Relaxed structures from a DFT study of atomic Cl adsorbed on hydroxylated anatase TiO2(001), with 4.7 terminal OH per nm²

They can include metastable forms and reference structures, such as a clean host or a free molecule. Learned potentials proposed many of the starting structures, and made any amorphous part.

A slab (ClH12O78Ti36, net moment 1 μB), relaxed in r2SCAN+rVV10 with the first 63 atoms held:
127
Lattice="11.3252 0 0 0 11.3252 0 0 0 29" pbc="T T F"
H 8.209 0.358 5
H 1.219 0.565 5.51
H 5.074 3.08 5.616
O 7.602 0.597 5.709
H 11.316 2.146 5.725
O 0.296 0.587 5.818
O 3.492 0.589 5.821
H 3.692 1.567 5.768
H 7.426 2.144 5.76
O 11.254 3.138 5.788
O 4.137 3.077 5.883
O 7.269 3.125 5.881
O 0.017 5.879 6.621
O 3.733 5.895 6.627
O 7.56 5.909 6.598
O 11.28 9.149 6.622
O 3.805 9.166 6.598
O 7.571 9.197 6.658
Ti 11.31 4.165 7.205
Ti 3.755 10.856 7.22
Ti 7.536 10.867 7.233
Ti 3.772 4.221 7.28
Ti 7.527 4.213 7.252
Ti 11.322 10.812 7.269
Ti -0.001 7.499 7.414
Ti 3.772 7.538 7.405
Ti 7.549 7.511 7.417
O 9.453 11.131 7.65
O 5.666 11.151 7.643
O 1.909 3.917 7.657
O 9.411 4.004 7.693
O 5.644 4.198 7.778
O 5.663 7.532 7.775
O 9.434 7.519 7.785
O 1.884 7.566 7.78
O 1.871 10.9 7.752
O 3.765 3.738 9.233
O 7.541 3.722 9.218
O 11.323 3.737 9.187
O 7.551 11.246 9.197
O 11.315 11.25 9.237
O 3.781 11.277 9.204
O 3.774 7.502 9.328
O 7.546 7.479 9.333
O 11.324 7.494 9.337
Ti 1.874 3.714 9.639
Ti 9.431 3.734 9.633
Ti 5.655 11.305 9.639
Ti 9.438 11.298 9.65
Ti 5.659 3.75 9.663
Ti 1.887 7.501 9.727
Ti 5.658 7.518 9.728
Ti 9.437 7.51 9.728
Ti 1.89 11.271 9.658
O 1.877 1.839 10.058
O 5.665 1.846 10.059
O 9.434 1.844 10.06
O 1.883 5.615 10.093
O 5.657 5.631 10.125
O 9.435 5.617 10.103
O 1.894 9.389 10.119
O 5.66 9.404 10.093
O 9.427 9.398 10.096
O 5.654 11.297 11.624
O 9.426 11.286 11.614
O 1.877 3.73 11.672
O 5.657 3.731 11.69
O 9.434 3.728 11.683
O 1.889 7.508 11.678
O 5.664 7.519 11.696
O 9.425 7.508 11.692
O 1.892 11.293 11.655
Ti 1.89 9.415 12.038
Ti 5.66 9.418 12.032
Ti 9.428 9.407 12.028
Ti 5.657 1.841 12.11
Ti 9.421 1.837 12.085
Ti 1.891 1.859 12.103
Ti 1.892 5.609 12.1
Ti 5.66 5.593 12.114
Ti 9.429 5.584 12.119
O 3.774 9.434 12.43
O 7.546 9.444 12.428
O 11.321 9.423 12.423
O 3.762 1.845 12.547
O 11.322 1.825 12.508
O 7.545 1.852 12.522
O 3.781 5.638 12.537
O 11.316 5.641 12.545
O 7.542 5.641 12.564
O 9.441 1.458 13.988
O 5.668 1.553 14.031
O 1.89 5.926 14.023
O 1.882 9.361 13.986
O 5.661 9.398 13.981
O 9.435 9.4 13.977
O 1.854 1.683 14.079
O 5.645 5.747 14.128
O 9.445 5.763 14.108
Ti 3.773 9.413 14.35
Ti 11.321 9.393 14.334
Ti 7.547 9.4 14.35
Ti 3.777 1.42 14.537
Ti 7.55 1.373 14.505
Ti 11.318 1.384 14.46
Ti 7.534 6.039 14.539
Ti -0.001 6.062 14.502
Ti 3.773 6.07 14.515
O 3.792 7.745 15.115
O 7.561 7.721 15.1
O 11.298 7.734 15.107
O 0.024 11.04 15.108
O 3.74 11.034 15.136
O 7.546 11.005 15.164
O 3.844 2.456 15.939
O 7.692 2.453 15.881
O 11.029 2.537 15.88
H 3.798 3.446 16.046
H 7.563 3.442 15.995
H 0.118 3.994 15.998
O 0.32 4.988 15.972
O 3.491 5.002 15.985
O 7.573 4.993 16.034
H 10.136 2.505 16.261
H 2.595 5.052 16.359
H 8.302 5.193 16.667
Cl 10.117 5.52 17.695

A slab (ClH12O78Ti36, net moment 1 μB), relaxed in r2SCAN+rVV10 with the first 63 atoms held:
127
Lattice="11.3252 0 0 0 11.3252 0 0 0 29" pbc="T T F"
H 8.209 0.358 5
H 1.219 0.565 5.51
H 5.074 3.08 5.616
O 7.602 0.597 5.709
H 11.316 2.146 5.725
O 0.296 0.587 5.818
O 3.492 0.589 5.821
H 3.692 1.567 5.768
H 7.426 2.144 5.76
O 11.254 3.138 5.788
O 4.137 3.077 5.883
O 7.269 3.125 5.881
O 0.017 5.879 6.621
O 3.733 5.895 6.627
O 7.56 5.909 6.598
O 11.28 9.149 6.622
O 3.805 9.166 6.598
O 7.571 9.197 6.658
Ti 11.31 4.165 7.205
Ti 3.755 10.856 7.22
Ti 7.536 10.867 7.233
Ti 3.772 4.221 7.28
Ti 7.527 4.213 7.252
Ti 11.322 10.812 7.269
Ti -0.001 7.499 7.414
Ti 3.772 7.538 7.405
Ti 7.549 7.511 7.417
O 9.453 11.131 7.65
O 5.666 11.151 7.643
O 1.909 3.917 7.657
O 9.411 4.004 7.693
O 5.644 4.198 7.778
O 5.663 7.532 7.775
O 9.434 7.519 7.785
O 1.884 7.566 7.78
O 1.871 10.9 7.752
O 3.765 3.738 9.233
O 7.541 3.722 9.218
O 11.323 3.737 9.187
O 7.551 11.246 9.197
O 11.315 11.25 9.237
O 3.781 11.277 9.204
O 3.774 7.502 9.328
O 7.546 7.479 9.333
O 11.324 7.494 9.337
Ti 1.874 3.714 9.639
Ti 9.431 3.734 9.633
Ti 5.655 11.305 9.639
Ti 9.438 11.298 9.65
Ti 5.659 3.75 9.663
Ti 1.887 7.501 9.727
Ti 5.658 7.518 9.728
Ti 9.437 7.51 9.728
Ti 1.89 11.271 9.658
O 1.877 1.839 10.058
O 5.665 1.846 10.059
O 9.434 1.844 10.06
O 1.883 5.615 10.093
O 5.657 5.631 10.125
O 9.435 5.617 10.103
O 1.894 9.389 10.119
O 5.66 9.404 10.093
O 9.427 9.398 10.096
O 5.601 11.294 11.611
O 9.476 11.29 11.623
O 1.878 3.726 11.673
O 5.674 3.72 11.698
O 9.412 3.721 11.678
O 1.883 7.511 11.669
O 5.655 7.518 11.706
O 9.428 7.505 11.697
O 1.887 11.292 11.653
Ti 1.882 9.413 12.037
Ti 5.637 9.414 12.024
Ti 9.439 9.41 12.022
Ti 5.626 1.834 12.083
Ti 1.884 1.864 12.09
Ti 9.453 1.857 12.07
Ti 1.878 5.621 12.11
Ti 5.684 5.597 12.14
Ti 9.403 5.596 12.145
O -0.001 9.375 12.425
O 3.759 9.4 12.433
O 7.54 9.448 12.381
O 7.551 1.716 12.47
O 0 1.799 12.508
O 3.756 1.826 12.535
O 3.784 5.628 12.549
O 7.538 5.639 12.566
O 11.313 5.604 12.56
O 5.666 1.62 14.028
O 9.437 1.739 14.043
O 1.894 6.059 13.995
O 1.876 9.431 13.999
O 5.651 9.534 13.962
O 9.43 9.472 13.961
O 1.861 1.742 14.084
O 9.44 5.76 14.123
O 5.633 5.711 14.169
Ti 11.314 9.415 14.338
Ti 7.538 9.463 14.277
Ti 7.568 1.513 14.402
Ti 3.766 9.461 14.354
Ti 0.013 1.449 14.493
Ti 3.772 1.465 14.536
Ti 0.008 6.086 14.524
Ti 3.774 6.118 14.499
O 7.297 3.638 14.656
Ti 7.575 5.99 14.669
H 6.352 3.692 14.894
O 7.51 7.771 14.912
O 7.577 11.165 15.007
O 3.841 7.806 15.106
O 11.267 7.794 15.13
O 11.298 11.104 15.083
O 3.734 11.094 15.152
O 3.89 2.547 15.91
O 0.311 5.047 15.933
O 3.378 5.047 15.948
O 11.188 2.52 15.993
H 3.721 3.529 16.016
H 0.163 4.06 16.009
H 2.436 5.074 16.202
O 7.647 5.606 16.419
H 10.363 2.431 16.493
Cl 7.749 2.41 16.675
H 7.759 4.731 16.809

A slab (ClH12O78Ti36, net moment 1 μB), relaxed in r2SCAN+rVV10 with the first 63 atoms held:
127
Lattice="11.3252 0 0 0 11.3252 0 0 0 29" pbc="T T F"
H 8.209 0.358 5
H 1.219 0.565 5.51
H 5.074 3.08 5.616
O 7.602 0.597 5.709
H 11.316 2.146 5.725
O 0.296 0.587 5.818
O 3.492 0.589 5.821
H 3.692 1.567 5.768
H 7.426 2.144 5.76
O 11.254 3.138 5.788
O 4.137 3.077 5.883
O 7.269 3.125 5.881
O 0.017 5.879 6.621
O 3.733 5.895 6.627
O 7.56 5.909 6.598
O 11.28 9.149 6.622
O 3.805 9.166 6.598
O 7.571 9.197 6.658
Ti 11.31 4.165 7.205
Ti 3.755 10.856 7.22
Ti 7.536 10.867 7.233
Ti 3.772 4.221 7.28
Ti 7.527 4.213 7.252
Ti 11.322 10.812 7.269
Ti -0.001 7.499 7.414
Ti 3.772 7.538 7.405
Ti 7.549 7.511 7.417
O 9.453 11.131 7.65
O 5.666 11.151 7.643
O 1.909 3.917 7.657
O 9.411 4.004 7.693
O 5.644 4.198 7.778
O 5.663 7.532 7.775
O 9.434 7.519 7.785
O 1.884 7.566 7.78
O 1.871 10.9 7.752
O 3.765 3.738 9.233
O 7.541 3.722 9.218
O 11.323 3.737 9.187
O 7.551 11.246 9.197
O 11.315 11.25 9.237
O 3.781 11.277 9.204
O 3.774 7.502 9.328
O 7.546 7.479 9.333
O 11.324 7.494 9.337
Ti 1.874 3.714 9.639
Ti 9.431 3.734 9.633
Ti 5.655 11.305 9.639
Ti 9.438 11.298 9.65
Ti 5.659 3.75 9.663
Ti 1.887 7.501 9.727
Ti 5.658 7.518 9.728
Ti 9.437 7.51 9.728
Ti 1.89 11.271 9.658
O 1.877 1.839 10.058
O 5.665 1.846 10.059
O 9.434 1.844 10.06
O 1.883 5.615 10.093
O 5.657 5.631 10.125
O 9.435 5.617 10.103
O 1.894 9.389 10.119
O 5.66 9.404 10.093
O 9.427 9.398 10.096
O 5.646 11.283 11.607
O 9.453 11.295 11.642
O 1.901 3.723 11.662
O 5.666 3.722 11.695
O 9.393 3.724 11.665
O 1.866 7.51 11.671
O 5.653 7.52 11.699
O 9.458 7.506 11.695
O 1.873 11.294 11.663
Ti 1.871 9.415 12.045
Ti 5.66 9.41 12.037
Ti 9.459 9.414 12.043
Ti 5.65 1.826 12.081
Ti 1.886 1.867 12.101
Ti 9.424 1.867 12.089
Ti 1.889 5.613 12.087
Ti 5.666 5.588 12.12
Ti 9.416 5.592 12.115
O 3.766 9.413 12.444
O 7.557 9.405 12.428
O 3.762 1.827 12.526
O 7.546 1.792 12.498
O 11.312 1.853 12.525
O 11.323 5.53 12.525
O 3.775 5.625 12.524
O 0.003 9.398 12.47
O 7.534 5.642 12.557
O 5.665 1.462 13.982
O 1.888 6.027 13.988
O 1.872 9.382 14.002
O 9.453 9.43 13.995
O 5.665 9.479 13.987
O 1.879 1.786 14.088
O 9.405 1.795 14.086
O 5.632 5.769 14.112
O 9.441 5.764 14.061
Ti 7.559 9.406 14.34
Ti 0.012 9.425 14.422
Ti 3.774 9.429 14.357
Ti 3.782 1.433 14.515
Ti 7.543 1.407 14.475
Ti 11.319 1.522 14.497
Ti 0.006 5.952 14.47
Ti 3.773 6.094 14.479
Ti 7.551 6.041 14.558
O 11.269 11.181 14.982
O 11.157 7.675 15.058
O 3.821 7.77 15.11
O 7.547 7.763 15.101
O 3.706 11.071 15.138
O 7.611 11.069 15.117
O 4.074 2.486 15.916
O 7.187 2.51 15.907
O 0.274 4.898 15.854
O 3.419 4.966 15.895
H 3.868 3.464 15.983
O 7.593 5.061 16.012
O 11.277 2.433 16.122
H 0.101 3.933 16.088
H 7.526 4.07 16.07
H 6.25 2.495 16.179
H 2.482 4.953 16.16
Cl 0.639 8.893 16.847
H 10.869 2.042 16.9

A slab (ClH12O78Ti36, net moment 1 μB), relaxed in r2SCAN+rVV10 with the first 63 atoms held:
127
Lattice="11.3252 0 0 0 11.3252 0 0 0 29" pbc="T T F"
H 8.209 0.358 5
H 1.219 0.565 5.51
H 5.074 3.08 5.616
O 7.602 0.597 5.709
H 11.316 2.146 5.725
O 0.296 0.587 5.818
O 3.492 0.589 5.821
H 3.692 1.567 5.768
H 7.426 2.144 5.76
O 11.254 3.138 5.788
O 4.137 3.077 5.883
O 7.269 3.125 5.881
O 0.017 5.879 6.621
O 3.733 5.895 6.627
O 7.56 5.909 6.598
O 11.28 9.149 6.622
O 3.805 9.166 6.598
O 7.571 9.197 6.658
Ti 11.31 4.165 7.205
Ti 3.755 10.856 7.22
Ti 7.536 10.867 7.233
Ti 3.772 4.221 7.28
Ti 7.527 4.213 7.252
Ti 11.322 10.812 7.269
Ti -0.001 7.499 7.414
Ti 3.772 7.538 7.405
Ti 7.549 7.511 7.417
O 9.453 11.131 7.65
O 5.666 11.151 7.643
O 1.909 3.917 7.657
O 9.411 4.004 7.693
O 5.644 4.198 7.778
O 5.663 7.532 7.775
O 9.434 7.519 7.785
O 1.884 7.566 7.78
O 1.871 10.9 7.752
O 3.765 3.738 9.233
O 7.541 3.722 9.218
O 11.323 3.737 9.187
O 7.551 11.246 9.197
O 11.315 11.25 9.237
O 3.781 11.277 9.204
O 3.774 7.502 9.328
O 7.546 7.479 9.333
O 11.324 7.494 9.337
Ti 1.874 3.714 9.639
Ti 9.431 3.734 9.633
Ti 5.655 11.305 9.639
Ti 9.438 11.298 9.65
Ti 5.659 3.75 9.663
Ti 1.887 7.501 9.727
Ti 5.658 7.518 9.728
Ti 9.437 7.51 9.728
Ti 1.89 11.271 9.658
O 1.877 1.839 10.058
O 5.665 1.846 10.059
O 9.434 1.844 10.06
O 1.883 5.615 10.093
O 5.657 5.631 10.125
O 9.435 5.617 10.103
O 1.894 9.389 10.119
O 5.66 9.404 10.093
O 9.427 9.398 10.096
O 5.636 11.286 11.61
O 9.467 11.294 11.645
O 1.903 3.721 11.66
O 5.666 3.719 11.694
O 9.39 3.724 11.664
O 1.881 7.511 11.671
O 5.656 7.521 11.699
O 9.442 7.504 11.692
O 1.859 11.296 11.665
Ti 1.867 9.414 12.048
Ti 5.657 9.41 12.036
Ti 9.459 9.411 12.043
Ti 5.644 1.829 12.081
Ti 1.888 1.869 12.094
Ti 9.412 1.87 12.081
Ti 1.891 5.613 12.088
Ti 5.668 5.59 12.122
Ti 9.426 5.596 12.121
O 3.764 9.413 12.444
O 7.555 9.412 12.425
O 3.753 1.82 12.535
O 7.541 1.776 12.487
O 11.31 1.869 12.52
O 11.324 5.548 12.515
O 3.784 5.624 12.518
O 0.002 9.357 12.464
O 7.537 5.638 12.563
O 5.665 1.502 13.994
O 1.9 6.002 13.977
O 1.871 9.397 14.009
O 9.449 9.394 13.994
O 5.664 9.477 13.986
O 1.865 1.812 14.105
O 9.398 1.819 14.077
O 5.633 5.764 14.112
O 9.447 5.756 14.069
Ti 7.558 9.396 14.336
Ti 0.008 9.328 14.419
Ti 3.773 9.431 14.355
Ti 3.78 1.445 14.528
Ti 7.542 1.405 14.469
Ti 11.319 1.569 14.473
Ti 0.012 5.976 14.484
Ti 3.774 6.09 14.479
Ti 7.555 6.033 14.558
O 11.213 11.185 14.908
O 11.258 7.665 15.073
O 3.814 7.772 15.105
O 7.536 7.756 15.102
O 3.715 11.08 15.133
O 7.616 11.068 15.101
O 4.045 2.486 15.937
O 7.245 2.484 15.937
O 0.321 4.95 15.899
O 3.413 4.973 15.899
H 3.855 3.467 16.002
O 7.591 5.046 16.009
O 11.203 2.457 16.097
H 0.143 3.983 16.076
H 7.537 4.056 16.066
H 2.47 4.963 16.15
H 6.327 2.452 16.259
H 10.458 2.283 16.684
Cl 0.475 10.07 16.837

A slab (ClH12O78Ti36, net moment 1 μB), relaxed in r2SCAN+rVV10 with the first 63 atoms held:
127
Lattice="11.3252 0 0 0 11.3252 0 0 0 29" pbc="T T F"
H 8.21 0.36 5
H 1.22 0.56 5.51
H 5.07 3.08 5.62
O 7.6 0.6 5.71
H 11.32 2.15 5.72
O 0.3 0.59 5.82
O 3.49 0.59 5.82
H 3.69 1.57 5.77
H 7.43 2.14 5.76
O 11.25 3.14 5.79
O 4.14 3.08 5.88
O 7.27 3.12 5.88
O 0.02 5.88 6.62
O 3.73 5.9 6.63
O 7.56 5.91 6.6
O 3.8 9.17 6.6
O 11.28 9.15 6.62
O 7.57 9.2 6.66
Ti 7.53 4.21 7.25
Ti 11.31 4.16 7.2
Ti 3.76 10.86 7.22
Ti 7.54 10.87 7.23
Ti 3.77 4.22 7.28
Ti 11.32 10.81 7.27
Ti 0 7.5 7.41
Ti 3.77 7.54 7.4
Ti 7.55 7.51 7.42
O 5.67 11.15 7.64
O 9.45 11.13 7.65
O 1.91 3.92 7.66
O 9.41 4 7.69
O 1.87 10.9 7.75
O 5.64 4.2 7.78
O 5.66 7.53 7.78
O 9.43 7.52 7.78
O 1.88 7.57 7.78
O 3.76 3.74 9.23
O 7.54 3.72 9.22
O 11.32 3.74 9.19
O 7.55 11.25 9.2
O 11.32 11.25 9.24
O 3.78 11.28 9.2
O 3.77 7.5 9.33
O 7.55 7.48 9.33
O 11.32 7.49 9.34
Ti 1.87 3.71 9.64
Ti 9.43 3.73 9.63
Ti 5.66 11.3 9.64
Ti 9.44 11.3 9.65
Ti 5.66 3.75 9.66
Ti 1.89 7.5 9.73
Ti 5.66 7.52 9.73
Ti 9.44 7.51 9.73
Ti 1.89 11.27 9.66
O 1.88 1.84 10.06
O 5.66 1.85 10.06
O 9.43 1.84 10.06
O 1.88 5.62 10.09
O 5.66 5.63 10.12
O 9.44 5.62 10.1
O 1.89 9.39 10.12
O 5.66 9.4 10.09
O 9.43 9.4 10.1
O 5.629 11.286 11.608
O 9.438 11.291 11.637
O 1.837 3.724 11.66
O 5.705 3.72 11.681
O 9.433 3.723 11.674
O 1.906 7.514 11.672
O 5.627 7.514 11.711
O 9.432 7.51 11.689
O 1.898 11.297 11.665
Ti 1.898 9.417 12.047
Ti 5.62 9.409 12.05
Ti 9.422 9.414 12.035
Ti 5.661 1.832 12.073
Ti 1.885 1.869 12.101
Ti 9.432 1.86 12.095
Ti 1.874 5.616 12.082
Ti 5.683 5.577 12.113
Ti 9.435 5.6 12.118
O 7.526 9.403 12.428
O 11.322 9.384 12.435
O 7.561 1.794 12.496
O 11.316 1.788 12.54
O 3.764 1.891 12.514
O 3.774 5.544 12.511
O 11.323 5.608 12.532
O 3.758 9.425 12.482
O 7.549 5.641 12.556
O 5.678 1.513 13.975
O 1.9 6.045 13.976
O 1.882 9.399 14.006
O 9.424 9.431 13.98
O 5.637 9.518 14.001
O 9.42 1.723 14.091
O 1.877 1.804 14.094
O 5.643 5.658 14.104
O 9.455 5.833 14.069
Ti 7.522 9.405 14.339
Ti 11.309 9.402 14.341
Ti 3.775 5.974 14.443
Ti 3.742 9.48 14.445
Ti 7.549 1.398 14.476
Ti 0.01 1.452 14.51
Ti 3.797 1.524 14.498
Ti 0.011 6.084 14.501
Ti 7.557 6.032 14.554
O 3.99 7.678 14.991
O 7.495 7.757 15.088
O 11.285 7.783 15.131
O 7.59 11.064 15.125
O 11.318 11.107 15.076
O 3.733 11.17 15.077
O 4.111 2.531 15.932
O 7.228 2.502 15.915
O 0.292 5.011 15.885
O 3.33 4.958 15.909
O 11.262 2.487 16.049
H 3.852 3.487 16.049
H 0.113 4.034 16.012
O 7.629 5.054 16.009
H 7.564 4.064 16.067
H 2.376 4.947 16.118
H 6.292 2.502 16.192
H 10.688 2.219 16.775
Cl 3.114 8.773 16.824

A slab (H12O78Ti36), relaxed in r2SCAN+rVV10 with the first 63 atoms held:
126
Lattice="11.3252 0 0 0 11.3252 0 0 0 29" pbc="T T F"
H 8.209 0.358 5
H 1.219 0.565 5.51
H 5.074 3.08 5.616
O 7.602 0.597 5.709
H 11.316 2.146 5.725
O 0.296 0.587 5.818
O 3.492 0.589 5.821
H 3.692 1.567 5.768
H 7.426 2.144 5.76
O 11.254 3.138 5.788
O 4.137 3.077 5.883
O 7.269 3.125 5.881
O 0.017 5.879 6.621
O 3.733 5.895 6.627
O 7.56 5.909 6.598
O 11.28 9.149 6.622
O 3.805 9.166 6.598
O 7.571 9.197 6.658
Ti 11.31 4.165 7.205
Ti 3.755 10.856 7.22
Ti 7.536 10.867 7.233
Ti 3.772 4.221 7.28
Ti 7.527 4.213 7.252
Ti 11.322 10.812 7.269
Ti -0.001 7.499 7.414
Ti 3.772 7.538 7.405
Ti 7.549 7.511 7.417
O 9.453 11.131 7.65
O 5.666 11.151 7.643
O 1.909 3.917 7.657
O 9.411 4.004 7.693
O 5.644 4.198 7.778
O 5.663 7.532 7.775
O 9.434 7.519 7.785
O 1.884 7.566 7.78
O 1.871 10.9 7.752
O 3.765 3.738 9.233
O 7.541 3.722 9.218
O 11.323 3.737 9.187
O 7.551 11.246 9.197
O 11.315 11.25 9.237
O 3.781 11.277 9.204
O 3.774 7.502 9.328
O 7.546 7.479 9.333
O 11.324 7.494 9.337
Ti 1.874 3.714 9.639
Ti 9.431 3.734 9.633
Ti 5.655 11.305 9.639
Ti 9.438 11.298 9.65
Ti 5.659 3.75 9.663
Ti 1.887 7.501 9.727
Ti 5.658 7.518 9.728
Ti 9.437 7.51 9.728
Ti 1.89 11.271 9.658
O 1.877 1.839 10.058
O 5.665 1.846 10.059
O 9.434 1.844 10.06
O 1.883 5.615 10.093
O 5.657 5.631 10.125
O 9.435 5.617 10.103
O 1.894 9.389 10.119
O 5.66 9.404 10.093
O 9.427 9.398 10.096
O 5.654 11.301 11.627
O 9.432 11.281 11.606
O 1.884 3.729 11.672
O 5.658 3.733 11.692
O 9.427 3.725 11.682
O 1.873 7.508 11.677
O 5.662 7.522 11.694
O 9.432 7.505 11.695
O 1.888 11.294 11.656
Ti 1.88 9.415 12.039
Ti 5.655 9.421 12.029
Ti 9.433 9.403 12.03
Ti 5.662 1.848 12.112
Ti 9.433 1.83 12.077
Ti 1.891 1.861 12.105
Ti 1.875 5.611 12.103
Ti 5.653 5.599 12.114
Ti 9.437 5.578 12.12
O 3.768 9.431 12.425
O 7.546 9.446 12.425
O 11.317 9.42 12.431
O 0.001 1.836 12.507
O 7.551 1.853 12.522
O 3.775 5.642 12.526
O 3.768 1.842 12.555
O 11.31 5.613 12.559
O 7.541 5.651 12.562
O 9.447 1.385 13.96
O 5.682 1.591 14.048
O 1.896 5.957 14.021
O 1.882 9.36 13.987
O 5.657 9.415 13.975
O 9.429 9.399 13.983
O 1.856 1.679 14.083
O 9.422 5.742 14.121
O 5.638 5.782 14.114
Ti 3.768 9.425 14.344
Ti 7.543 9.41 14.341
Ti 11.318 9.38 14.353
Ti 3.781 1.431 14.538
Ti 7.567 1.377 14.493
Ti 11.318 1.369 14.466
Ti 0.009 6.047 14.545
Ti 7.557 6.045 14.521
Ti 3.771 6.098 14.492
O 7.524 7.721 15.089
O 11.287 7.745 15.145
O 3.804 7.765 15.121
O 0.034 11.026 15.13
O 3.748 11.048 15.135
O 7.532 11.014 15.161
O 3.837 2.469 15.947
O 7.839 2.473 15.856
O 10.943 2.521 15.852
H 3.789 3.461 16.023
H 7.676 3.455 15.979
H 0.059 4.036 16.009
O 0.239 5.017 15.969
O 3.525 5.025 15.977
O 7.466 4.99 16.046
H 10.002 2.52 16.109
H 2.623 5.068 16.335
H 6.774 5.175 16.69
